Relaxed structures from a DFT study of EtSH adsorbed on bare RuO2(110)

They can include metastable forms and reference structures, such as a clean host or a free molecule. Learned potentials proposed many of the starting structures, and made any amorphous part.

A slab (C2H6O72Ru36S, net moment 10.3 μB), relaxed in r2SCAN+rVV10 with the first 36 atoms held:
117
Lattice="11.253 0 0 -4.1649 10.4539 0 0 0 30" pbc="T T F"
O 0 0 5
O 8.683 1.742 5
O 6.114 3.484 5
O 3.544 5.227 5
O 0.975 6.969 5
O -1.594 8.711 5
O 2.367 0.725 6.229
Ru 4.341 0.871 6.229
Ru 9.967 0.871 6.229
O 6.316 1.017 6.229
O -0.202 2.467 6.229
Ru 1.772 2.613 6.229
Ru 7.398 2.613 6.229
O 3.747 2.759 6.229
O 8.481 4.21 6.229
Ru -0.797 4.356 6.229
Ru 4.829 4.356 6.229
O 1.177 4.501 6.229
O 5.911 5.952 6.229
Ru 2.26 6.098 6.229
Ru 7.886 6.098 6.229
O -1.392 6.244 6.229
O 3.342 7.694 6.229
Ru -0.31 7.84 6.229
Ru 5.316 7.84 6.229
O 7.29 7.986 6.229
O 0.773 9.436 6.229
Ru -2.879 9.582 6.229
Ru 2.747 9.582 6.229
O 4.721 9.728 6.229
O 0 0 7.457
O 8.683 1.742 7.457
O 6.114 3.484 7.457
O 3.544 5.227 7.457
O 0.975 6.969 7.457
O -1.594 8.711 7.457
O 4.341 0.868 8.1
O 1.771 2.611 8.101
O -0.8 4.355 8.107
O 7.886 6.096 8.105
O 5.315 7.838 8.103
O 2.744 9.581 8.1
Ru 3.057 1.74 9.322
Ru 0.483 3.485 9.325
Ru 9.162 5.231 9.338
Ru 6.611 6.961 9.332
Ru 4.03 8.71 9.319
Ru 1.461 10.452 9.326
O 1.973 0.145 9.379
O 6.708 1.594 9.379
Ru 8.682 1.74 9.415
O -0.597 1.886 9.38
O 4.138 3.337 9.375
Ru 6.112 3.482 9.416
O 8.086 3.629 9.384
O 1.569 5.08 9.375
Ru 3.543 5.225 9.414
O 5.519 5.37 9.38
O -1.002 6.823 9.38
Ru 0.974 6.967 9.415
O 2.948 7.113 9.379
O 7.684 8.564 9.375
Ru -1.596 8.711 9.417
O 0.379 8.855 9.383
O 5.113 10.306 9.374
Ru 7.087 10.452 9.413
O 4.342 0.87 10.567
O 1.775 2.614 10.559
O -0.791 4.357 10.566
O 7.879 6.1 10.579
O 5.318 7.839 10.553
O 2.746 9.582 10.567
O 8.678 1.727 11.341
O 6.099 3.474 11.343
O 3.537 5.218 11.343
O 0.978 6.963 11.342
O -1.601 8.715 11.344
O 7.083 10.446 11.343
Ru 4.341 0.866 12.417
Ru 1.777 2.605 12.409
Ru -0.804 4.348 12.429
Ru 5.305 7.841 12.402
Ru 2.74 9.579 12.417
O 8.486 4.213 12.544
Ru 7.878 6.089 12.506
O 2.379 0.736 12.62
O 6.3 0.997 12.633
O -0.181 2.47 12.579
Ru 7.4 2.616 12.645
O 3.737 2.735 12.632
O 1.168 4.47 12.61
O 5.9 5.975 12.58
O -1.401 6.223 12.556
O 3.346 7.708 12.616
Ru -0.316 7.827 12.64
O 7.256 7.979 12.601
O 0.777 9.448 12.62
O 4.701 9.709 12.627
Ru 9.969 0.868 12.661
Ru 4.827 4.362 12.661
Ru 2.256 6.086 12.665
Ru -2.893 9.579 12.658
O -0.001 0.005 13.784
O 8.699 1.765 13.778
O 6.137 3.517 13.776
O 3.54 5.223 13.786
O 0.963 6.95 13.776
O -1.612 8.687 13.779
H -1.16 3.747 14.401
H -0.52 5.407 14.882
S 7.854 6.2 14.934
H -2.451 7.169 15.011
C -1.083 4.522 15.188
H 8.11 3.972 15.607
C 8.776 4.83 15.714
H -0.496 4.018 15.959
H 8.813 5.097 16.771

A slab (C2H6O72Ru36S, net moment 10.2 μB), relaxed in r2SCAN+rVV10 with the first 36 atoms held:
117
Lattice="11.253 0 0 -4.1649 10.4539 0 0 0 30" pbc="T T F"
O 0 0 5
O 8.683 1.742 5
O 6.114 3.484 5
O 3.544 5.227 5
O 0.975 6.969 5
O -1.594 8.711 5
O 2.367 0.725 6.229
Ru 4.341 0.871 6.229
Ru 9.967 0.871 6.229
O 6.316 1.017 6.229
O -0.202 2.467 6.229
Ru 1.772 2.613 6.229
Ru 7.398 2.613 6.229
O 3.747 2.759 6.229
O 8.481 4.21 6.229
Ru -0.797 4.356 6.229
Ru 4.829 4.356 6.229
O 1.177 4.501 6.229
O 5.911 5.952 6.229
Ru 2.26 6.098 6.229
Ru 7.886 6.098 6.229
O -1.392 6.244 6.229
O 3.342 7.694 6.229
Ru -0.31 7.84 6.229
Ru 5.316 7.84 6.229
O 7.29 7.986 6.229
O 0.773 9.436 6.229
Ru -2.879 9.582 6.229
Ru 2.747 9.582 6.229
O 4.721 9.728 6.229
O 0 0 7.457
O 8.683 1.742 7.457
O 6.114 3.484 7.457
O 3.544 5.227 7.457
O 0.975 6.969 7.457
O -1.594 8.711 7.457
O 4.341 0.871 8.101
O 1.773 2.613 8.1
O -0.798 4.356 8.103
O 7.886 6.097 8.103
O 5.317 7.838 8.103
O 2.744 9.584 8.099
Ru 5.626 0 9.325
Ru 3.056 1.742 9.326
Ru 0.487 3.484 9.32
Ru 9.159 5.233 9.333
Ru 6.613 6.961 9.335
Ru 4.03 8.711 9.318
Ru -0.001 0 9.415
O 1.974 0.146 9.381
O 6.709 1.595 9.38
Ru 8.684 1.742 9.415
O -0.595 1.887 9.377
O 4.138 3.338 9.381
Ru 6.113 3.482 9.418
O 8.087 3.63 9.38
O 1.57 5.08 9.377
Ru 3.544 5.227 9.415
O 5.52 5.37 9.382
O -1.001 6.824 9.379
Ru 0.974 6.968 9.416
O 2.948 7.115 9.377
O 7.685 8.565 9.38
Ru -1.594 8.711 9.418
O 0.38 8.857 9.38
O 5.113 10.308 9.376
O 5.315 7.842 10.546
O 4.341 0.871 10.567
O 1.772 2.613 10.568
O -0.8 4.357 10.553
O 7.891 6.099 10.582
O 2.746 9.583 10.565
O -0.002 0.006 11.343
O 8.685 1.737 11.345
O 6.114 3.475 11.345
O 3.536 5.224 11.343
O 0.976 6.968 11.345
O -1.591 8.713 11.344
Ru 4.34 0.87 12.418
Ru 1.775 2.61 12.419
Ru -0.792 4.351 12.403
Ru 5.312 7.843 12.396
Ru 2.741 9.584 12.417
Ru 7.886 6.101 12.511
O 2.381 0.739 12.625
O 6.301 1 12.622
O -0.187 2.483 12.619
O 3.737 2.741 12.624
O 8.511 4.212 12.599
Ru 4.827 4.363 12.645
O 1.167 4.481 12.621
O 5.907 5.973 12.552
O -1.389 6.216 12.596
O 3.35 7.715 12.609
O 7.265 7.981 12.571
O 0.778 9.456 12.625
O 4.705 9.709 12.616
Ru 9.968 0.867 12.669
Ru 7.409 2.61 12.656
Ru 2.257 6.101 12.668
Ru -0.313 7.829 12.662
Ru -2.887 9.577 12.652
O 8.685 1.735 13.784
O 6.127 3.505 13.781
O 3.553 5.241 13.78
O 0.979 6.97 13.785
O -1.62 8.682 13.775
O 7.082 10.443 13.785
H 5.622 6.992 14.777
H 7.055 4.889 14.945
S 7.805 6.028 14.948
H 6.879 8.174 15.252
C 6.477 7.177 15.443
C 6.066 6.982 16.89
H 5.663 5.983 17.054
H 5.29 7.706 17.144
H 6.911 7.134 17.562

A slab (C2H6O72Ru36S, net moment 9.5 μB), relaxed in r2SCAN+rVV10 with the first 36 atoms held:
117
Lattice="11.253 0 0 -4.1649 10.4539 0 0 0 30" pbc="T T F"
O 0 0 5
O 8.683 1.742 5
O 6.114 3.484 5
O 3.544 5.227 5
O 0.975 6.969 5
O -1.594 8.711 5
O 2.367 0.725 6.229
Ru 4.341 0.871 6.229
Ru 9.967 0.871 6.229
O 6.316 1.017 6.229
O -0.202 2.467 6.229
Ru 1.772 2.613 6.229
Ru 7.398 2.613 6.229
O 3.747 2.759 6.229
O 8.481 4.21 6.229
Ru -0.797 4.356 6.229
Ru 4.829 4.356 6.229
O 1.177 4.501 6.229
O 5.911 5.952 6.229
Ru 2.26 6.098 6.229
Ru 7.886 6.098 6.229
O -1.392 6.244 6.229
O 3.342 7.694 6.229
Ru -0.31 7.84 6.229
Ru 5.316 7.84 6.229
O 7.29 7.986 6.229
O 0.773 9.436 6.229
Ru -2.879 9.582 6.229
Ru 2.747 9.582 6.229
O 4.721 9.728 6.229
O 0 0 7.457
O 8.683 1.742 7.457
O 6.114 3.484 7.457
O 3.544 5.227 7.457
O 0.975 6.969 7.457
O -1.594 8.711 7.457
O 4.34 0.867 8.099
O 1.77 2.615 8.102
O -0.797 4.359 8.107
O 7.89 6.097 8.107
O 5.315 7.835 8.101
O 2.743 9.578 8.1
Ru 3.055 1.742 9.318
Ru 0.47 3.5 9.341
Ru -2.067 5.217 9.347
Ru 6.606 6.963 9.327
Ru 4.029 8.708 9.322
Ru 1.459 10.45 9.326
Ru 11.248 0.002 9.41
O 1.97 0.147 9.377
O 6.709 1.59 9.372
Ru 8.683 1.739 9.412
O -0.598 1.891 9.374
O 4.142 3.334 9.375
Ru 6.117 3.479 9.412
O 8.092 3.628 9.377
O 1.57 5.082 9.385
Ru 3.546 5.223 9.412
O 5.521 5.368 9.38
O -1 6.822 9.387
Ru 0.975 6.969 9.427
O 2.951 7.112 9.385
O 7.679 8.566 9.376
Ru -1.599 8.712 9.413
O 0.376 8.858 9.387
O 5.11 10.305 9.369
O 4.34 0.869 10.568
O 1.772 2.619 10.552
O -0.794 4.349 10.599
O 7.886 6.1 10.572
O 5.316 7.84 10.56
O 2.745 9.582 10.567
O 11.232 0.005 11.335
O 8.679 1.729 11.337
O 6.127 3.465 11.335
O 3.559 5.199 11.347
O 0.984 6.974 11.346
O -1.625 8.725 11.344
Ru 4.338 0.864 12.419
Ru 1.774 2.612 12.399
Ru 7.891 6.093 12.437
Ru 5.307 7.839 12.411
Ru 2.741 9.578 12.417
O -1.401 6.255 12.538
O 2.37 0.745 12.611
O 6.3 0.989 12.636
O -0.17 2.47 12.585
O 3.739 2.731 12.629
O 8.495 4.221 12.585
Ru -0.795 4.358 12.603
O 1.196 4.486 12.589
O 5.919 5.968 12.581
Ru 2.289 6.071 12.599
O 3.342 7.698 12.602
Ru -0.346 7.854 12.587
O 7.258 7.971 12.606
O 0.772 9.439 12.605
O 4.697 9.706 12.637
Ru 9.97 0.878 12.666
Ru 7.41 2.613 12.657
Ru 4.853 4.34 12.671
Ru -2.912 9.594 12.674
O 11.229 0.001 13.804
O 8.691 1.752 13.79
O 6.143 3.482 13.8
O 3.597 5.205 13.755
O -1.645 8.735 13.754
O 0.978 6.977 13.887
H 7.464 5.631 14.386
H 0.556 6.362 14.521
S -0.655 4.419 14.898
H -2.436 6.777 14.89
C 8.184 5.936 15.176
H 8.37 3.799 15.493
C 8.958 4.707 15.64
H 7.508 6.291 15.959
H 9.172 4.793 16.707

A slab (C2H6O72Ru36S, net moment 4.3 μB), relaxed in rev-vdW-DF2 with the first 36 atoms held:
117
Lattice="11.316 0 0 -4.1882 10.5124 0 0 0 30.168" pbc="T T F"
O 0 0 5.028
O 8.732 1.752 5.028
O 6.148 3.503 5.028
O 3.564 5.256 5.028
O 0.981 7.008 5.028
O -1.603 8.76 5.028
O 2.38 0.729 6.264
Ru 4.365 0.876 6.264
Ru 10.023 0.876 6.264
O 6.351 1.023 6.264
O -0.203 2.481 6.264
Ru 1.782 2.628 6.264
Ru 7.439 2.628 6.264
O 3.768 2.775 6.264
O 8.528 4.234 6.264
Ru -0.802 4.38 6.264
Ru 4.856 4.38 6.264
O 1.184 4.526 6.264
O 5.944 5.985 6.264
Ru 2.273 6.132 6.264
Ru 7.93 6.132 6.264
O -1.4 6.279 6.264
O 3.361 7.737 6.264
Ru -0.312 7.884 6.264
Ru 5.346 7.884 6.264
O 7.331 8.031 6.264
O 0.777 9.489 6.264
Ru -2.895 9.636 6.264
Ru 2.762 9.636 6.264
O 4.747 9.783 6.264
O 0 0 7.499
O 8.732 1.752 7.499
O 6.148 3.503 7.499
O 3.564 5.256 7.499
O 0.981 7.008 7.499
O -1.603 8.76 7.499
O 4.366 0.875 8.156
O 1.781 2.626 8.158
O -0.801 4.381 8.162
O 7.931 6.131 8.16
O 5.346 7.886 8.159
O 2.761 9.635 8.157
O 1.979 0.138 9.428
O 6.752 1.611 9.429
Ru 3.074 1.75 9.37
O -0.606 1.891 9.429
O 4.164 3.364 9.426
Ru 0.488 3.504 9.373
Ru 6.146 3.504 9.447
O 8.128 3.644 9.427
O 1.585 5.115 9.431
Ru 9.215 5.26 9.38
O 5.544 5.396 9.425
O -1.001 6.869 9.432
Ru 6.647 7.001 9.376
O 2.962 7.146 9.429
O 7.733 8.62 9.429
Ru 4.052 8.761 9.369
O 0.376 8.898 9.431
O 5.146 10.374 9.43
Ru 1.47 10.511 9.373
Ru 11.315 -0.001 9.454
Ru 8.731 1.752 9.462
Ru 3.565 5.255 9.464
Ru 0.981 7.007 9.453
Ru -1.604 8.761 9.461
O 4.364 0.871 10.599
O 1.783 2.624 10.597
O -0.802 4.371 10.6
O 7.929 6.141 10.609
O 5.346 7.882 10.589
O 2.76 9.638 10.604
O 11.313 0.003 11.388
O 8.741 1.744 11.398
O 6.137 3.506 11.374
O 3.561 5.26 11.399
O 0.99 7.005 11.386
O -1.608 8.769 11.394
Ru 4.365 0.87 12.471
Ru 1.788 2.625 12.475
Ru -0.809 4.383 12.486
Ru 5.339 7.886 12.463
Ru 2.758 9.642 12.481
O 2.394 0.75 12.638
O 6.331 1.013 12.622
O -0.18 2.503 12.623
O 3.762 2.746 12.625
O 8.531 4.248 12.573
O 1.175 4.497 12.608
O 5.945 6.012 12.613
Ru 7.933 6.138 12.562
O -1.406 6.263 12.586
O 3.371 7.764 12.634
O 7.298 8.02 12.615
O 0.79 9.505 12.637
O 4.731 9.759 12.629
Ru 10.028 0.879 12.698
Ru 7.415 2.651 12.683
Ru 4.884 4.363 12.699
Ru 2.263 6.132 12.697
Ru -0.306 7.868 12.689
Ru -2.911 9.634 12.7
O 0 0.009 13.817
O 8.724 1.767 13.763
O 3.565 5.241 13.751
O 0.962 6.981 13.838
O -1.625 8.725 13.778
O 6.18 3.544 13.908
H -0.451 4.906 14.457
H 9.583 3.647 14.94
H 7.175 4.814 14.98
S 7.761 6.066 14.976
C -1.134 4.514 15.254
C -1.963 5.67 15.804
H -1.404 6.616 15.766
H -0.423 4.163 16.018
H 9.075 5.48 16.85

A slab (C2H6O72Ru36S, net moment 7.9 μB), relaxed in vdW-DF2 with the first 36 atoms held:
117
Lattice="11.6063 0 0 -4.2956 10.7821 0 0 0 30.942" pbc="T T F"
O 0 0 5.157
O 8.956 1.797 5.157
O 6.306 3.593 5.157
O 3.655 5.391 5.157
O 1.006 7.188 5.157
O -1.644 8.985 5.157
O 2.441 0.748 6.425
Ru 4.477 0.898 6.425
Ru 10.28 0.898 6.425
O 6.514 1.049 6.425
O -0.208 2.545 6.425
Ru 1.828 2.695 6.425
Ru 7.63 2.695 6.425
O 3.865 2.846 6.425
O 8.747 4.342 6.425
Ru -0.822 4.493 6.425
Ru 4.981 4.493 6.425
O 1.214 4.642 6.425
O 6.097 6.139 6.425
Ru 2.331 6.29 6.425
Ru 8.134 6.29 6.425
O -1.436 6.44 6.425
O 3.447 7.936 6.425
Ru -0.32 8.086 6.425
Ru 5.483 8.086 6.425
O 7.519 8.237 6.425
O 0.797 9.732 6.425
Ru -2.969 9.883 6.425
Ru 2.833 9.883 6.425
O 4.869 10.034 6.425
O 0 0 7.691
O 8.956 1.797 7.691
O 6.306 3.593 7.691
O 3.655 5.391 7.691
O 1.006 7.188 7.691
O -1.644 8.985 7.691
O 4.479 0.898 8.367
O 1.829 2.695 8.367
O -0.824 4.494 8.37
O 8.134 6.289 8.371
O 5.485 8.085 8.37
O 2.832 9.885 8.367
Ru 5.804 0 9.62
Ru 3.154 1.796 9.618
Ru 0.502 3.594 9.614
Ru 9.448 5.398 9.627
Ru 6.819 7.18 9.627
Ru 4.157 8.985 9.614
Ru 0 0 9.7
O 2.033 0.146 9.671
O 6.923 1.651 9.675
Ru 8.957 1.797 9.7
O -0.616 1.943 9.669
O 4.272 3.448 9.673
Ru 6.305 3.594 9.702
O 8.338 3.741 9.674
O 1.622 5.245 9.67
Ru 3.655 5.392 9.7
O 5.69 5.536 9.673
O -1.03 7.043 9.675
Ru 1.006 7.188 9.7
O 3.039 7.335 9.669
O 7.929 8.838 9.674
Ru -1.645 8.986 9.701
O 0.388 9.131 9.674
O 5.277 10.636 9.671
O 4.478 0.898 10.885
O 1.829 2.693 10.882
O -0.821 4.49 10.873
O 8.132 6.293 10.902
O 5.484 8.085 10.873
O 2.832 9.884 10.887
O 0 0.005 11.68
O 8.96 1.795 11.68
O 6.302 3.596 11.682
O 3.654 5.394 11.68
O 1.012 7.19 11.68
O -1.646 8.992 11.681
Ru 4.479 0.899 12.803
Ru 1.831 2.694 12.801
Ru -0.824 4.494 12.789
Ru 5.478 8.093 12.786
Ru 2.83 9.887 12.807
O 8.769 4.356 12.94
Ru 8.137 6.295 12.903
O -1.44 6.42 12.935
O 2.461 0.771 12.98
Ru 10.284 0.902 13.039
O 6.498 1.031 12.973
O -0.187 2.569 12.965
Ru 7.637 2.7 13.021
O 3.85 2.822 12.972
Ru 4.977 4.5 13.03
O 1.203 4.616 12.957
O 6.092 6.175 12.966
Ru 2.328 6.289 13.039
O 3.462 7.963 12.977
Ru -0.322 8.082 13.021
O 7.488 8.229 12.952
O 0.808 9.758 12.978
Ru -2.978 9.882 13.032
O 4.852 10.012 12.972
O 0.002 0.008 14.163
O 8.961 1.804 14.162
O 6.32 3.617 14.163
O 3.646 5.385 14.162
O 0.997 7.178 14.163
O -1.667 8.954 14.158
H -0.693 4.913 15.008
S 7.961 6.325 15.422
H 7.45 5.075 15.572
H 9.728 3.892 15.882
C -1.245 4.777 15.95
H -1.447 6.953 16.084
C -2.02 6.052 16.304
H -0.474 4.599 16.703
H -2.284 6.061 17.362

A slab (C2H6O72Ru36S, net moment 3.7 μB), relaxed in rev-vdW-DF2 with the first 36 atoms held:
117
Lattice="11.316 0 0 -4.1882 10.5124 0 0 0 30.168" pbc="T T F"
O 0 0 5.028
O 8.732 1.752 5.028
O 6.148 3.503 5.028
O 3.564 5.256 5.028
O 0.981 7.008 5.028
O -1.603 8.76 5.028
O 2.38 0.729 6.264
Ru 4.365 0.876 6.264
Ru 10.023 0.876 6.264
O 6.351 1.023 6.264
O -0.203 2.481 6.264
Ru 1.782 2.628 6.264
Ru 7.439 2.628 6.264
O 3.768 2.775 6.264
O 8.528 4.234 6.264
Ru -0.802 4.38 6.264
Ru 4.856 4.38 6.264
O 1.184 4.526 6.264
O 5.944 5.985 6.264
Ru 2.273 6.132 6.264
Ru 7.93 6.132 6.264
O -1.4 6.279 6.264
O 3.361 7.737 6.264
Ru -0.312 7.884 6.264
Ru 5.346 7.884 6.264
O 7.331 8.031 6.264
O 0.777 9.489 6.264
Ru -2.895 9.636 6.264
Ru 2.762 9.636 6.264
O 4.747 9.783 6.264
O 0 0 7.499
O 8.732 1.752 7.499
O 6.148 3.503 7.499
O 3.564 5.256 7.499
O 0.981 7.008 7.499
O -1.603 8.76 7.499
O 4.365 0.874 8.157
O 1.78 2.625 8.16
O -0.803 4.382 8.165
O 7.932 6.131 8.163
O 5.347 7.883 8.158
O 2.759 9.634 8.157
Ru 11.313 0.001 9.448
O 1.98 0.137 9.429
O 6.752 1.61 9.426
Ru 3.073 1.751 9.369
O -0.607 1.894 9.429
O 4.166 3.363 9.426
Ru 0.475 3.516 9.387
Ru 6.148 3.501 9.446
O 8.131 3.641 9.43
O 1.582 5.116 9.43
Ru -2.082 5.246 9.389
O 5.544 5.394 9.428
O -0.999 6.864 9.431
Ru 6.641 7.005 9.373
O 2.961 7.146 9.431
O 7.732 8.62 9.428
Ru 4.053 8.759 9.371
O 0.377 8.897 9.433
O 5.145 10.373 9.425
Ru 1.468 10.511 9.375
Ru 8.731 1.75 9.461
Ru 3.563 5.255 9.46
Ru 0.981 7.007 9.453
Ru -1.604 8.757 9.458
O 4.364 0.87 10.604
O 1.779 2.634 10.588
O -0.799 4.374 10.638
O 7.933 6.137 10.602
O 5.342 7.883 10.596
O 2.762 9.638 10.601
O 11.304 0.003 11.379
O 8.731 1.741 11.391
O 6.152 3.494 11.375
O 3.573 5.24 11.4
O 0.988 7.002 11.39
O -1.622 8.766 11.398
Ru 4.363 0.864 12.483
Ru 1.783 2.627 12.461
Ru 7.935 6.126 12.49
Ru 5.335 7.88 12.475
Ru 2.759 9.636 12.475
O 2.386 0.753 12.626
O 6.328 1 12.635
O -0.172 2.489 12.604
O 3.756 2.741 12.633
O 8.529 4.251 12.613
Ru -0.806 4.379 12.645
O 1.19 4.5 12.627
O 5.953 6.006 12.601
O -1.407 6.27 12.58
O 3.362 7.757 12.618
O 7.3 8.006 12.621
O 0.79 9.492 12.621
O 4.729 9.754 12.636
Ru 10.038 0.874 12.693
Ru 7.421 2.646 12.69
Ru 4.886 4.357 12.696
Ru 2.283 6.115 12.668
Ru -0.326 7.882 12.655
Ru -2.925 9.643 12.694
O 8.734 1.762 13.739
O 3.592 5.261 13.735
O -1.613 8.767 13.742
O 7.115 10.495 13.84
O 6.156 3.514 13.877
O 0.986 7.015 14.01
H 7.539 5.706 14.425
H 0.535 6.35 14.589
S -0.68 4.402 14.949
H -2.414 6.846 14.972
C 8.254 6.001 15.24
H 8.386 3.859 15.58
C 9.007 4.758 15.709
H 7.555 6.353 16.015
H 9.238 4.852 16.781

A slab (C2H6O72Ru36S, net moment 7.4 μB), relaxed in vdW-DF2 with the first 36 atoms held:
117
Lattice="11.6063 0 0 -4.2956 10.7821 0 0 0 30.942" pbc="T T F"
O 0 0 5.157
O 8.956 1.797 5.157
O 6.306 3.593 5.157
O 3.655 5.391 5.157
O 1.006 7.188 5.157
O -1.644 8.985 5.157
O 2.441 0.748 6.425
Ru 4.477 0.898 6.425
Ru 10.28 0.898 6.425
O 6.514 1.049 6.425
O -0.208 2.545 6.425
Ru 1.828 2.695 6.425
Ru 7.63 2.695 6.425
O 3.865 2.846 6.425
O 8.747 4.342 6.425
Ru -0.822 4.493 6.425
Ru 4.981 4.493 6.425
O 1.214 4.642 6.425
O 6.097 6.139 6.425
Ru 2.331 6.29 6.425
Ru 8.134 6.29 6.425
O -1.436 6.44 6.425
O 3.447 7.936 6.425
Ru -0.32 8.086 6.425
Ru 5.483 8.086 6.425
O 7.519 8.237 6.425
O 0.797 9.732 6.425
Ru -2.969 9.883 6.425
Ru 2.833 9.883 6.425
O 4.869 10.034 6.425
O 0 0 7.691
O 8.956 1.797 7.691
O 6.306 3.593 7.691
O 3.655 5.391 7.691
O 1.006 7.188 7.691
O -1.644 8.985 7.691
O 4.477 0.896 8.367
O 1.827 2.696 8.37
O -0.822 4.494 8.377
O 8.136 6.29 8.371
O 5.482 8.085 8.367
O 2.831 9.881 8.368
Ru 5.801 -0.001 9.621
Ru 3.152 1.798 9.613
Ru 0.486 3.61 9.638
Ru -2.131 5.378 9.637
Ru 6.811 7.185 9.614
Ru 4.157 8.983 9.618
Ru -0.001 0.002 9.695
O 2.032 0.147 9.668
O 6.923 1.649 9.671
Ru 8.956 1.796 9.698
O -0.62 1.948 9.672
O 4.274 3.446 9.668
Ru 6.308 3.592 9.696
O 8.343 3.738 9.672
O 1.62 5.247 9.68
Ru 3.657 5.389 9.698
O 5.691 5.535 9.667
O -1.025 7.038 9.68
Ru 1.006 7.188 9.71
O 3.039 7.333 9.678
O 7.926 8.839 9.668
Ru -1.647 8.984 9.697
O 0.388 9.13 9.679
O 5.277 10.635 9.668
O 4.477 0.896 10.888
O 1.826 2.705 10.873
O -0.819 4.492 10.926
O 8.135 6.287 10.876
O 5.481 8.084 10.882
O 2.833 9.884 10.884
O 11.6 0.003 11.67
O 8.955 1.794 11.674
O 6.31 3.59 11.673
O 3.676 5.37 11.681
O 1.014 7.188 11.696
O -1.669 8.997 11.678
Ru 4.478 0.892 12.81
Ru 1.831 2.7 12.785
Ru 8.143 6.289 12.794
Ru 5.479 8.085 12.803
Ru 2.83 9.879 12.8
O -0.172 2.556 12.943
O -1.444 6.444 12.926
O 3.453 7.948 12.947
O 0.804 9.739 12.949
O 2.454 0.779 12.97
Ru 10.288 0.905 13.02
O 6.497 1.019 12.973
Ru 7.634 2.699 13.019
O 3.848 2.816 12.98
O 8.748 4.373 12.975
Ru -0.821 4.5 13.004
Ru 5.001 4.481 13.045
O 1.233 4.625 12.969
O 6.117 6.166 12.962
Ru 2.365 6.266 12.986
Ru -0.35 8.106 12.978
O 7.496 8.212 12.958
Ru -2.989 9.891 13.04
O 4.85 10.005 12.974
O 8.964 1.804 14.13
O 3.701 5.395 14.127
O -1.664 9.01 14.128
O 6.307 3.589 14.178
O 7.304 10.769 14.167
O 1.033 7.227 14.333
H 8.181 6.259 14.988
H 0.636 6.631 15
S -0.678 4.48 15.355
H 8.6 3.975 15.807
C 8.648 6.147 15.983
H -2.245 6.962 16.101
C 9.272 4.758 16.159
H 7.825 6.282 16.69
H 9.474 4.58 17.217
